Relaxed structures: R-3m KLuS2(10-14) on Pmn21 Cu2ZnSiS4(010)

4 cells of KLuS2(10-14) on 3 of Cu2ZnSiS4(010), with [3-2-1-1] along [101]; the film is strained by +2.2% and −3.0% in the plane and +0.5% along its normal. The learned potential PET-MAD placed the film on the substrate, for up to three pairs of terminations. DFT then relaxed up to 6 Å on each side of the interface, with the rest of the substrate held and the rest of the film rigid, and the same atoms of each slab alone.

The interface (36 Cu, 28 K, 28 Lu, 128 S, 18 Si and 18 Zn atoms), relaxed in r2SCAN+rVV10:
256
Lattice="6.0986 7.283 0 -12.1971 7.283 0 0 0 51.2" pbc="T T F"
S 0.712 1.728 6.815
S -5.385 5.562 6.814
S 0.714 5.562 6.814
S -5.386 9.011 6.815
S 0.712 9.011 6.815
S -5.385 12.845 6.814
Cu -3.313 5.462 7.508
Cu 2.786 5.462 7.508
Cu -9.411 9.102 7.505
Cu -3.312 9.102 7.505
Cu 2.787 9.102 7.505
Cu -3.313 12.745 7.508
S -8.183 7.283 7.834
S -2.085 7.283 7.834
S 4.014 7.283 7.834
Si -12.122 7.286 7.899
Si -6.024 7.286 7.899
Si 0.075 7.286 7.899
Zn -5.965 3.647 8.037
Zn 0.134 3.647 8.037
Zn -5.965 10.93 8.037
S -2.246 3.641 8.176
S -8.345 10.924 8.176
S -2.246 10.924 8.176
S -11.442 7.287 9.949
S -5.343 7.287 9.949
S 0.755 7.287 9.949
Zn -9.102 7.285 9.994
Zn -3.004 7.285 9.994
Zn 3.095 7.285 9.994
S -5.14 3.643 10.218
Si -3.001 3.643 10.177
S 0.959 3.643 10.218
Si -9.099 10.927 10.177
S -5.14 10.926 10.218
Si -3.001 10.927 10.177
Cu -0.006 1.79 11.133
Cu -6.105 5.499 11.131
Cu -0.006 5.499 11.131
Cu -6.104 9.073 11.133
Cu -0.006 9.073 11.133
Cu -6.105 12.782 11.131
S -2.27 1.902 11.196
S -8.369 5.387 11.194
S -2.27 5.387 11.194
S 3.828 5.387 11.194
S -8.369 9.184 11.196
S -2.27 9.184 11.196
S 0.771 1.729 13.294
Cu -3.067 1.84 13.337
Cu -3.067 5.443 13.337
Cu 3.031 5.443 13.337
S -5.328 5.554 13.294
S 0.771 5.554 13.294
S -5.328 9.012 13.294
S 0.771 9.012 13.294
Cu -9.166 9.123 13.337
Cu -3.067 9.123 13.337
Cu -3.067 12.726 13.337
S -5.328 12.837 13.294
Si -12.152 7.283 14.34
S -8.194 7.283 14.276
Si -6.053 7.283 14.34
S -2.095 7.283 14.276
Si 0.045 7.283 14.34
S 4.004 7.283 14.276
Zn -6.061 3.642 14.459
S -2.297 3.642 14.507
Zn 0.038 3.642 14.459
S -8.395 10.925 14.507
Zn -6.061 10.925 14.459
S -2.297 10.925 14.507
S -11.445 7.283 16.354
Zn -9.11 7.283 16.402
S -5.346 7.283 16.354
Zn -3.012 7.283 16.402
S 0.752 7.283 16.354
Zn 3.087 7.283 16.402
Si -3.004 3.642 16.521
Si -9.103 10.925 16.521
Si -3.004 10.925 16.521
S -5.144 3.642 16.585
S 0.954 3.641 16.585
S -5.144 10.925 16.585
Cu -0.018 1.802 17.524
Cu -6.117 5.481 17.524
Cu -0.018 5.481 17.524
Cu -6.117 9.085 17.524
Cu -0.018 9.085 17.524
Cu -6.117 12.764 17.524
S -2.279 1.913 17.567
S -8.377 5.371 17.567
S -2.279 5.37 17.567
S 3.82 5.37 17.567
S -8.377 9.195 17.567
S -2.279 9.195 17.567
S 0.773 1.722 19.692
Cu 3.047 5.412 19.737
Cu -3.087 5.464 19.705
S 0.785 5.532 19.68
S -5.342 5.557 19.673
S -5.346 9.041 19.667
S 0.781 9.033 19.668
Cu -9.164 9.147 19.733
Cu -3.089 9.136 19.704
Cu 3.04 9.092 19.721
Cu -3.075 12.749 19.714
S -5.334 12.812 19.674
S -2.077 7.3 20.59
Si -12.127 7.255 20.742
S -8.21 7.295 20.669
Si -6.067 7.307 20.698
Si 0.061 7.288 20.683
S 4.021 7.262 20.66
S -2.304 3.65 20.817
Zn 0.037 3.627 20.873
Zn -6.089 3.651 20.851
Zn -6.072 10.932 20.896
S -2.332 10.931 20.871
S -8.404 10.919 20.983
Zn -3.008 7.314 22.703
S 0.842 7.298 22.692
S -5.335 7.352 22.696
Si -2.971 3.698 22.845
S -11.444 7.104 22.754
Zn -9.096 7.254 22.817
Zn 3.215 7.298 22.817
Si -3 10.906 22.905
S -5.132 3.693 22.998
S -5.15 10.838 23.017
Si -9.078 10.877 23.021
S 0.951 3.529 23.066
Cu -0.118 5.424 23.326
Cu -0.269 1.683 23.353
Cu -6.322 5.508 23.413
Cu -0.161 9.13 23.426
S -2.244 5.436 23.846
S -2.293 9.172 23.931
S -2.365 1.996 23.963
S -8.424 5.329 24.003
S -8.339 9.127 24.043
S 3.713 5.356 24.065
Cu -6.029 8.967 24.264
Cu -6.417 11.655 24.642
S -5.265 8.054 26.243
K -0.665 3.744 26.499
K -11.252 7.406 26.499
K -2.182 7.344 26.616
K -3.59 10.983 26.598
S -3.643 4.428 26.797
S -6.546 11.678 26.828
S 4.097 8.001 26.855
Lu -7.578 9.17 26.948
Lu -5.976 5.492 27.02
Lu 3.212 5.571 26.98
S 0.794 6.666 26.974
S 2.257 3.037 27.06
S -8.392 6.636 27.112
Lu 1.774 9.201 27.083
S -0.697 10.247 27.052
S 3.166 5.52 29.597
S -5.962 5.565 29.587
K -4.555 8.495 29.614
S -7.487 9.185 29.559
S 1.653 9.152 29.642
Lu 2.256 2.977 29.726
Lu -8.416 6.627 29.744
Lu 0.735 6.587 29.711
Lu -0.781 10.242 29.735
K -1.494 1.171 29.786
K -3.033 4.807 29.766
K -6.075 12.138 29.772
S -0.144 4.065 29.918
S -10.805 7.713 29.929
S -1.667 7.706 29.904
S -3.174 11.343 29.916
S 2.335 2.992 32.419
S -8.337 6.634 32.419
S 0.81 6.634 32.419
S -0.714 10.275 32.419
Lu -0.093 4.078 32.623
K -5.429 5.897 32.622
K 3.718 5.897 32.622
Lu -10.765 7.72 32.623
Lu -1.617 7.72 32.623
K -6.954 9.539 32.622
K 2.194 9.539 32.622
Lu -3.142 11.361 32.623
S -0.996 1.524 32.828
S -2.52 5.165 32.828
S -4.045 8.807 32.828
S -5.57 12.448 32.828
S -0.035 4.045 35.317
S -10.707 7.686 35.317
S -1.56 7.686 35.317
S -3.084 11.328 35.317
Lu -0.938 1.489 35.521
Lu -2.463 5.131 35.521
K -7.799 6.95 35.521
K 1.348 6.95 35.521
Lu -3.987 8.772 35.521
K -9.324 10.591 35.521
K -0.176 10.591 35.521
Lu -5.512 12.414 35.521
S -3.366 2.576 35.726
S -4.89 6.218 35.726
S 4.257 6.218 35.726
S -6.415 9.859 35.726
S -0.88 1.456 38.215
S -2.405 5.098 38.215
S -3.93 8.739 38.215
S -5.454 12.381 38.215
Lu -3.308 2.542 38.419
K 0.503 4.361 38.419
Lu -4.833 6.184 38.419
Lu 4.315 6.184 38.419
K -10.169 8.003 38.419
K -1.022 8.003 38.419
Lu -6.357 9.825 38.419
K -2.546 11.644 38.419
S -5.736 3.629 38.624
S -7.261 7.271 38.624
S 1.887 7.271 38.624
S -8.785 10.912 38.624
S -3.264 2.559 41.136
S -4.789 6.201 41.136
S 4.359 6.201 41.136
S -6.314 9.842 41.136
K -0.387 1.797 41.338
Lu -5.666 3.649 41.328
K -1.912 5.438 41.338
Lu -7.191 7.29 41.328
Lu 1.957 7.29 41.328
K -3.436 9.08 41.338
Lu -8.715 10.932 41.328
K -4.961 12.721 41.338
S 1.018 4.712 41.403
S -9.655 8.353 41.403
S -0.507 8.353 41.403
S -2.032 11.995 41.403
S -5.741 3.604 44.014
Lu 0.94 4.657 43.978
S -7.265 7.245 44.014
S 1.882 7.245 44.014
Lu -9.732 8.299 43.978
Lu -0.584 8.299 43.978
S -8.79 10.887 44.014
Lu -2.109 11.94 43.978
S 0.173 2.166 44.408
K -2.795 2.877 44.408
S -1.352 5.808 44.408
K -4.319 6.519 44.408
K 4.828 6.519 44.408
S -2.877 9.449 44.408
K -5.844 10.16 44.408
S -4.401 13.091 44.408

The strained slab of R-3m KLuS2(10-14) alone (28 K, 28 Lu and 56 S atoms), relaxed in r2SCAN+rVV10:
112
Lattice="6.0986 7.283 0 -12.1971 7.283 0 0 0 32" pbc="T T F"
K -0.603 3.745 7.097
S -3.586 4.443 7.119
K -11.274 7.388 7.089
K -2.127 7.387 7.09
S -5.11 8.084 7.12
S 4.038 8.084 7.119
K -3.651 11.029 7.098
S -6.635 11.726 7.118
S 2.344 3.021 7.521
S -8.328 6.662 7.522
S 0.82 6.663 7.522
S -0.705 10.304 7.522
Lu -5.88 5.597 7.561
Lu 3.267 5.597 7.561
Lu -7.405 9.239 7.561
Lu 1.743 9.239 7.561
S -5.947 5.549 10.119
S 3.201 5.549 10.119
S -7.471 9.191 10.119
S 1.677 9.191 10.119
K -1.481 1.19 10.2
Lu 2.272 2.975 10.213
K -3.005 4.835 10.2
Lu -8.4 6.617 10.213
Lu 0.748 6.617 10.213
K -4.53 8.475 10.201
Lu -0.777 10.258 10.213
K -6.054 12.119 10.199
S -0.117 4.075 10.4
S -10.79 7.717 10.4
S -1.642 7.717 10.4
S -3.167 11.358 10.4
S 2.343 2.999 12.908
S -8.329 6.641 12.908
S 0.819 6.641 12.908
S -0.706 10.282 12.908
Lu -0.085 4.085 13.111
K -5.421 5.904 13.111
K 3.727 5.904 13.111
Lu -10.757 7.727 13.111
Lu -1.609 7.727 13.111
K -6.946 9.546 13.111
K 2.202 9.546 13.111
Lu -3.134 11.368 13.111
S -0.988 1.531 13.316
S -2.512 5.172 13.316
S -4.037 8.814 13.316
S -5.562 12.455 13.316
S -0.027 4.052 15.806
S -10.699 7.694 15.806
S -1.551 7.694 15.806
S -3.076 11.335 15.806
Lu -0.93 1.496 16.01
Lu -2.455 5.138 16.01
K -7.791 6.957 16.01
K 1.357 6.957 16.01
Lu -3.979 8.78 16.01
K -9.316 10.599 16.01
K -0.168 10.598 16.01
Lu -5.504 12.421 16.01
S -3.358 2.584 16.215
S -4.882 6.225 16.215
S 4.266 6.225 16.215
S -6.407 9.867 16.215
S -0.872 1.463 18.704
S -2.397 5.105 18.704
S -3.921 8.746 18.704
S -5.446 12.388 18.704
Lu -3.3 2.549 18.908
K 0.511 4.368 18.908
Lu -4.825 6.191 18.908
Lu 4.323 6.191 18.908
K -10.161 8.01 18.908
K -1.013 8.01 18.908
Lu -6.349 9.832 18.908
K -2.538 11.651 18.908
S -5.728 3.636 19.113
S -7.252 7.278 19.113
S 1.895 7.278 19.113
S -8.777 10.919 19.113
S -3.256 2.567 21.624
S -4.781 6.208 21.624
S 4.367 6.208 21.624
S -6.305 9.85 21.624
K -0.379 1.804 21.827
Lu -5.658 3.656 21.817
K -1.904 5.445 21.827
Lu -7.183 7.297 21.817
Lu 1.965 7.297 21.817
K -3.428 9.087 21.827
Lu -8.707 10.939 21.817
K -4.953 12.728 21.827
S 1.026 4.719 21.892
S -9.647 8.361 21.892
S -0.499 8.361 21.892
S -2.024 12.002 21.892
S -5.733 3.611 24.503
Lu 0.948 4.665 24.466
S -7.257 7.253 24.503
S 1.891 7.252 24.503
Lu -9.724 8.306 24.466
Lu -0.576 8.306 24.466
S -8.782 10.894 24.503
Lu -2.101 11.948 24.466
S 0.181 2.173 24.897
K -2.787 2.884 24.897
S -1.344 5.815 24.897
K -4.311 6.526 24.897
K 4.836 6.526 24.897
S -2.869 9.456 24.897
K -5.836 10.167 24.897
S -4.393 13.098 24.897
